Relaxed surfaces of Hf3N2 (R-3m)

Miller indices refer to the conventional cell with roughly a = 3.2 Å, c = 23.3 Å. A slab's termination, or an adsorbate's site, needn't be the most stable one. Unless it was free, the lattice is the bulk crystal's, which may come from another functional.

A (0001) slab (6 Hf and 4 N atoms), relaxed in RPBE:
10
Lattice="3.2452 0 0 -1.6226 2.8104 0 0 0 28.1514" pbc="T T F"
Hf 0 0 7.531
N 1.623 0.937 8.855
Hf 0 1.874 10.126
N 0 0 11.442
Hf 1.623 0.937 12.819
Hf 0 1.874 15.332
N 0 0 16.71
Hf 1.623 0.937 18.026
N 0 1.874 19.297
Hf 0 0 20.62

A (0001) slab with H added as an adsorbate (1 H, 24 Hf and 16 N atoms), relaxed in RPBE with the first 20 atoms held:
41
Lattice="6.4903 0 0 -3.2452 5.6208 0 0 0 28.1514" pbc="T T F"
Hf 0 0 6.281
Hf 3.245 0 6.281
Hf -1.623 2.81 6.281
Hf 1.623 2.81 6.281
N 1.623 0.937 7.605
N 4.868 0.937 7.605
N 0 3.747 7.605
N 3.245 3.747 7.605
Hf 0 1.874 8.876
Hf 3.245 1.874 8.876
Hf -1.623 4.684 8.876
Hf 1.623 4.684 8.876
N 0 0 10.192
N 3.245 0 10.192
N -1.623 2.81 10.192
N 1.623 2.81 10.192
Hf 1.623 0.937 11.569
Hf 4.868 0.937 11.569
Hf 0 3.747 11.569
Hf 3.245 3.747 11.569
Hf 0 1.873 14.085
Hf 3.245 1.874 14.084
Hf -1.623 4.684 14.085
Hf 1.623 4.684 14.085
N 0 0 15.459
N 3.245 0.001 15.454
N 1.624 2.81 15.454
N 4.866 2.81 15.454
Hf 1.628 0.94 16.771
Hf 4.863 0.94 16.771
Hf 0 3.747 16.76
Hf 3.245 3.741 16.771
N 3.245 1.874 18.034
N 0 1.886 18.051
N -1.612 4.678 18.051
N 1.612 4.678 18.051
Hf 0 0 19.351
Hf 3.245 0.02 19.351
Hf 1.64 2.8 19.351
Hf 4.851 2.8 19.351
H 0 3.747 20.281

A (0001) slab with H added as an adsorbate (1 H, 24 Hf and 16 N atoms), relaxed in RPBE with the first 20 atoms held:
41
Lattice="6.4903 0 0 -3.2452 5.6208 0 0 0 28.1514" pbc="T T F"
Hf 0 0 6.281
Hf 3.245 0 6.281
Hf -1.623 2.81 6.281
Hf 1.623 2.81 6.281
N 1.623 0.937 7.605
N 4.868 0.937 7.605
N 0 3.747 7.605
N 3.245 3.747 7.605
Hf 0 1.874 8.876
Hf 3.245 1.874 8.876
Hf -1.623 4.684 8.876
Hf 1.623 4.684 8.876
N 0 0 10.192
N 3.245 0 10.192
N -1.623 2.81 10.192
N 1.623 2.81 10.192
Hf 1.623 0.937 11.569
Hf 4.868 0.937 11.569
Hf 0 3.747 11.569
Hf 3.245 3.747 11.569
Hf 0 1.874 14.089
Hf 3.245 1.875 14.087
Hf -1.624 4.683 14.087
Hf 1.624 4.683 14.087
N 3.245 0 15.45
N 0 0.002 15.457
N -1.621 2.809 15.457
N 1.621 2.809 15.457
Hf 1.624 0.936 16.764
Hf 4.867 0.936 16.764
Hf 0 3.748 16.764
Hf 3.245 3.747 16.771
N 0 1.874 18.022
N 3.245 1.886 18.049
N -1.633 4.678 18.049
N 1.633 4.678 18.049
Hf 3.245 0 19.327
Hf 0 0.023 19.379
Hf -1.603 2.799 19.379
Hf 1.603 2.799 19.379
H 0 1.874 20.507
